Relaxed structures from a DFT study of CCHCHCC adsorbed on Mo(321)

They can include metastable forms and reference structures, such as a clean host or a free molecule. Learned potentials proposed many of the starting structures, and made any amorphous part.

A slab (C5H2Mo66), relaxed in rev-vdW-DF2 with the first 30 atoms held:
73
Lattice="9.9571 0 0 -1.9914 11.1768 0 0 0 25" pbc="T T F"
Mo 0 0 6
Mo 7.966 1.863 6
Mo 5.974 3.726 6
Mo 3.983 5.588 6
Mo 1.991 7.451 6
Mo 0 9.314 6
Mo 2.987 0.532 6.841
Mo 0.996 2.395 6.841
Mo 8.961 4.258 6.841
Mo 6.97 6.121 6.841
Mo 4.978 7.983 6.841
Mo 2.987 9.846 6.841
Mo 5.974 1.065 7.683
Mo 3.983 2.927 7.683
Mo 1.991 4.79 7.683
Mo 0 6.653 7.683
Mo 7.966 8.516 7.683
Mo 5.974 10.379 7.683
Mo 8.961 1.597 8.525
Mo 6.97 3.46 8.525
Mo 4.978 5.322 8.525
Mo 2.987 7.185 8.525
Mo 0.996 9.048 8.525
Mo -0.996 10.911 8.525
Mo 3.983 0.266 9.366
Mo 1.991 2.129 9.366
Mo 0 3.992 9.366
Mo 7.966 5.854 9.366
Mo 5.974 7.717 9.366
Mo 3.983 9.58 9.366
Mo 6.983 0.79 10.215
Mo 4.979 2.662 10.186
Mo 3.008 4.515 10.212
Mo 1.015 6.388 10.219
Mo -0.975 8.245 10.213
Mo 6.986 10.107 10.219
Mo 0.029 1.318 11.073
Mo 8.013 3.18 11.055
Mo 6.012 5.026 11.086
Mo 4.022 6.89 11.083
Mo 2.037 8.755 11.077
Mo 0.041 10.618 11.072
Mo 3.001 1.839 11.863
Mo 1.067 3.733 11.874
Mo -0.93 5.564 11.889
Mo 7.01 7.412 11.926
Mo 5.019 9.281 11.918
Mo 3.006 11.14 11.909
Mo 5.98 2.345 12.673
Mo 8.009 0.512 12.794
Mo 4.014 4.258 12.798
Mo 2.026 6.135 12.766
Mo 0.015 7.978 12.762
Mo 7.992 9.84 12.771
Mo 0.99 1.081 13.477
Mo 2.981 8.507 13.51
Mo 0.992 10.383 13.501
Mo 8.904 2.915 13.559
Mo 6.953 4.782 13.596
Mo 4.964 6.704 13.592
Mo 1.881 3.431 14.22
Mo -0.031 5.313 14.204
Mo 7.967 7.178 14.219
Mo 3.893 1.626 14.25
Mo 5.964 9.051 14.257
Mo 4.022 10.969 14.255
C 7.219 2.219 14.459
C 5.145 4.816 14.585
C 6.026 1.846 15.107
C 4.548 3.902 15.508
C 5.045 2.598 15.877
H 3.752 4.302 16.163
H 4.662 2.151 16.802

A slab (C5H2Mo66), relaxed in rev-vdW-DF2 with the first 30 atoms held:
73
Lattice="9.9571 0 0 -1.9914 11.1768 0 0 0 25" pbc="T T F"
Mo 0 0 6
Mo 7.966 1.863 6
Mo 5.974 3.726 6
Mo 3.983 5.588 6
Mo 1.991 7.451 6
Mo 0 9.314 6
Mo 2.987 0.532 6.841
Mo 0.996 2.395 6.841
Mo 8.961 4.258 6.841
Mo 6.97 6.121 6.841
Mo 4.978 7.983 6.841
Mo 2.987 9.846 6.841
Mo 5.974 1.065 7.683
Mo 3.983 2.927 7.683
Mo 1.991 4.79 7.683
Mo 0 6.653 7.683
Mo 7.966 8.516 7.683
Mo 5.974 10.379 7.683
Mo 8.961 1.597 8.525
Mo 6.97 3.46 8.525
Mo 4.978 5.322 8.525
Mo 2.987 7.185 8.525
Mo 0.996 9.048 8.525
Mo -0.996 10.911 8.525
Mo 3.983 0.266 9.366
Mo 1.991 2.129 9.366
Mo 0 3.992 9.366
Mo 7.966 5.854 9.366
Mo 5.974 7.717 9.366
Mo 3.983 9.58 9.366
Mo 6.97 0.799 10.186
Mo 4.999 2.652 10.212
Mo 3.006 4.525 10.219
Mo 1.016 6.382 10.213
Mo -0.98 8.245 10.219
Mo 6.983 10.104 10.215
Mo 0.048 1.317 11.055
Mo 8.004 3.163 11.086
Mo 6.014 5.027 11.083
Mo 4.028 6.892 11.077
Mo 2.033 8.755 11.072
Mo 0.029 10.632 11.073
Mo 3.058 1.87 11.874
Mo 1.061 3.701 11.889
Mo -0.956 5.549 11.926
Mo 7.01 7.418 11.918
Mo 4.998 9.277 11.909
Mo 3.001 11.153 11.863
Mo 7.971 0.482 12.673
Mo 6.006 2.396 12.798
Mo 4.018 4.272 12.766
Mo 2.007 6.115 12.762
Mo 0.027 7.977 12.771
Mo 8.009 9.826 12.794
Mo 4.973 6.644 13.51
Mo 2.983 8.52 13.501
Mo 0.99 10.394 13.476
Mo 0.939 1.052 13.559
Mo 8.944 2.919 13.597
Mo 6.955 4.842 13.592
Mo 3.872 1.568 14.22
Mo 1.96 3.45 14.204
Mo 0.001 5.314 14.219
Mo 7.955 7.189 14.257
Mo 6.014 9.107 14.255
Mo 3.893 10.939 14.251
C 9.21 0.356 14.46
C 7.136 2.955 14.585
C 6.024 11.162 15.106
C 6.537 2.041 15.508
C 7.033 0.737 15.877
H 5.742 2.441 16.163
H 6.65 0.289 16.802

A slab (C5H2Mo66), relaxed in rev-vdW-DF2 with the first 30 atoms held:
73
Lattice="9.9571 0 0 -1.9914 11.1768 0 0 0 25" pbc="T T F"
Mo 0 0 6
Mo 7.966 1.863 6
Mo 5.974 3.726 6
Mo 3.983 5.588 6
Mo 1.991 7.451 6
Mo 0 9.314 6
Mo 2.987 0.532 6.841
Mo 0.996 2.395 6.841
Mo 8.961 4.258 6.841
Mo 6.97 6.121 6.841
Mo 4.978 7.983 6.841
Mo 2.987 9.846 6.841
Mo 5.974 1.065 7.683
Mo 3.983 2.927 7.683
Mo 1.991 4.79 7.683
Mo 0 6.653 7.683
Mo 7.966 8.516 7.683
Mo 5.974 10.379 7.683
Mo 8.961 1.597 8.525
Mo 6.97 3.46 8.525
Mo 4.978 5.322 8.525
Mo 2.987 7.185 8.525
Mo 0.996 9.048 8.525
Mo -0.996 10.911 8.525
Mo 3.983 0.266 9.366
Mo 1.991 2.129 9.366
Mo 0 3.992 9.366
Mo 7.966 5.854 9.366
Mo 5.974 7.717 9.366
Mo 3.983 9.58 9.366
Mo 6.975 0.8 10.2
Mo 5.001 2.655 10.217
Mo 3.008 4.523 10.211
Mo 1.013 6.379 10.213
Mo -0.975 8.239 10.209
Mo 6.988 10.113 10.216
Mo 0.031 1.318 11.084
Mo 8.009 3.162 11.076
Mo 6.008 5.03 11.062
Mo 4.025 6.894 11.065
Mo 2.033 8.753 11.065
Mo 0.046 10.634 11.07
Mo 3.026 1.886 11.881
Mo 1.043 3.708 11.91
Mo -0.965 5.544 11.907
Mo 7 7.427 11.904
Mo 5.015 9.292 11.91
Mo 2.995 11.161 11.891
Mo 7.976 0.513 12.737
Mo 5.986 2.41 12.792
Mo 3.995 4.276 12.772
Mo 2.004 6.135 12.758
Mo 0.021 7.966 12.772
Mo 8.068 9.796 12.777
Mo 0.926 1.056 13.524
Mo 6.944 4.869 13.475
Mo 4.921 6.664 13.504
Mo 2.978 8.456 13.504
Mo 1.032 10.399 13.472
Mo 8.916 2.964 13.682
Mo -0.035 5.289 14.221
Mo 7.921 7.169 14.227
Mo 6.039 9.105 14.247
Mo 3.937 10.881 14.197
Mo 3.812 1.674 14.308
Mo 1.946 3.478 14.256
C 7.286 10.97 14.381
C 7.142 1.573 14.699
C 5.753 1.737 14.881
C 9.383 0.838 15.387
C 8.287 1.768 15.553
H 0.14 0.759 16.218
H 8.193 2.333 16.487

A slab (C5H2Mo66), relaxed in rev-vdW-DF2 with the first 30 atoms held:
73
Lattice="9.9571 0 0 -1.9914 11.1768 0 0 0 25" pbc="T T F"
Mo 0 0 6
Mo 7.966 1.863 6
Mo 5.974 3.726 6
Mo 3.983 5.588 6
Mo 1.991 7.451 6
Mo 0 9.314 6
Mo 2.987 0.532 6.841
Mo 0.996 2.395 6.841
Mo 8.961 4.258 6.841
Mo 6.97 6.121 6.841
Mo 4.978 7.983 6.841
Mo 2.987 9.846 6.841
Mo 5.974 1.065 7.683
Mo 3.983 2.927 7.683
Mo 1.991 4.79 7.683
Mo 0 6.653 7.683
Mo 7.966 8.516 7.683
Mo 5.974 10.379 7.683
Mo 8.961 1.597 8.525
Mo 6.97 3.46 8.525
Mo 4.978 5.322 8.525
Mo 2.987 7.185 8.525
Mo 0.996 9.048 8.525
Mo -0.996 10.911 8.525
Mo 3.983 0.266 9.366
Mo 1.991 2.129 9.366
Mo 0 3.992 9.366
Mo 7.966 5.854 9.366
Mo 5.974 7.717 9.366
Mo 3.983 9.58 9.366
Mo 6.994 0.785 10.2
Mo 4.995 2.655 10.21
Mo 2.98 4.526 10.173
Mo 1.006 6.375 10.216
Mo -0.98 8.246 10.223
Mo 6.99 10.103 10.215
Mo 0.05 1.307 11.072
Mo 8.015 3.183 11.068
Mo 6.024 5.039 11.075
Mo 4.01 6.894 11.085
Mo 2.026 8.766 11.066
Mo 0.039 10.62 11.078
Mo 3.009 1.831 11.903
Mo 1.035 3.714 11.885
Mo -0.959 5.583 11.901
Mo 7.012 7.412 11.91
Mo 5.021 9.282 11.924
Mo 3.027 11.157 11.906
Mo 6.097 2.343 12.747
Mo 3.984 4.201 12.656
Mo 8.026 0.518 12.762
Mo 1.997 6.153 12.773
Mo 0.011 8.021 12.774
Mo 7.97 9.841 12.776
Mo 1.012 1.09 13.507
Mo 9.005 2.951 13.484
Mo 0.94 10.367 13.514
Mo 6.89 4.744 13.59
Mo 4.919 6.63 13.603
Mo 2.955 8.606 13.58
Mo 4.036 1.64 14.225
Mo -0.085 5.292 14.224
Mo 7.909 7.179 14.216
Mo 5.982 9.057 14.232
Mo 3.975 10.924 14.233
Mo 2.014 3.57 14.291
C 5.263 3.436 14.367
C 3.035 6.822 14.578
C 4.647 4.668 14.75
C 2.631 5.817 15.517
C 3.507 4.698 15.694
H 1.853 6.043 16.262
H 3.524 4.133 16.634

A slab (C5H2Mo66), relaxed in rev-vdW-DF2 with the first 30 atoms held:
73
Lattice="9.9571 0 0 -1.9914 11.1768 0 0 0 25" pbc="T T F"
Mo 0 0 6
Mo 7.966 1.863 6
Mo 5.974 3.726 6
Mo 3.983 5.588 6
Mo 1.991 7.451 6
Mo 0 9.314 6
Mo 2.987 0.532 6.841
Mo 0.996 2.395 6.841
Mo 8.961 4.258 6.841
Mo 6.97 6.121 6.841
Mo 4.978 7.983 6.841
Mo 2.987 9.846 6.841
Mo 5.974 1.065 7.683
Mo 3.983 2.927 7.683
Mo 1.991 4.79 7.683
Mo 0 6.653 7.683
Mo 7.966 8.516 7.683
Mo 5.974 10.379 7.683
Mo 8.961 1.597 8.525
Mo 6.97 3.46 8.525
Mo 4.978 5.322 8.525
Mo 2.987 7.185 8.525
Mo 0.996 9.048 8.525
Mo -0.996 10.911 8.525
Mo 3.983 0.266 9.366
Mo 1.991 2.129 9.366
Mo 0 3.992 9.366
Mo 7.966 5.854 9.366
Mo 5.974 7.717 9.366
Mo 3.983 9.58 9.366
Mo 6.989 0.784 10.222
Mo 5.003 2.65 10.193
Mo 3.001 4.537 10.218
Mo 1.013 6.385 10.204
Mo -0.984 8.23 10.216
Mo 6.991 10.102 10.209
Mo 2.006 8.758 11.028
Mo 0.034 1.308 11.067
Mo 8.007 3.165 11.064
Mo 6.018 5.059 11.076
Mo 4.011 6.904 11.091
Mo 0.038 10.612 11.067
Mo 3.011 1.827 11.89
Mo 1.038 3.708 11.903
Mo -0.946 5.562 11.916
Mo 7.01 7.449 11.919
Mo 5.016 9.288 11.919
Mo 3.004 11.166 11.914
Mo 4.056 4.175 12.689
Mo 7.985 0.504 12.788
Mo 6.026 2.403 12.751
Mo 2.023 6.13 12.832
Mo 0.045 7.964 12.771
Mo 8.033 9.87 12.773
Mo 0.94 1.064 13.496
Mo 8.94 2.913 13.505
Mo 6.996 4.803 13.483
Mo 2.949 8.627 13.52
Mo 0.971 10.409 13.477
Mo 4.946 6.58 13.676
Mo 3.931 1.607 14.244
Mo 2.028 3.474 14.202
Mo -0.082 5.294 14.246
Mo 7.968 7.173 14.223
Mo 5.977 9.035 14.224
C 3.228 5.311 14.404
Mo 3.926 11.117 14.351
C 4.07 7.979 15.297
C 4.082 9.358 15.312
C 4.048 5.535 15.57
C 4.408 6.82 16.038
H 4.47 4.674 16.099
H 5.076 6.901 16.903
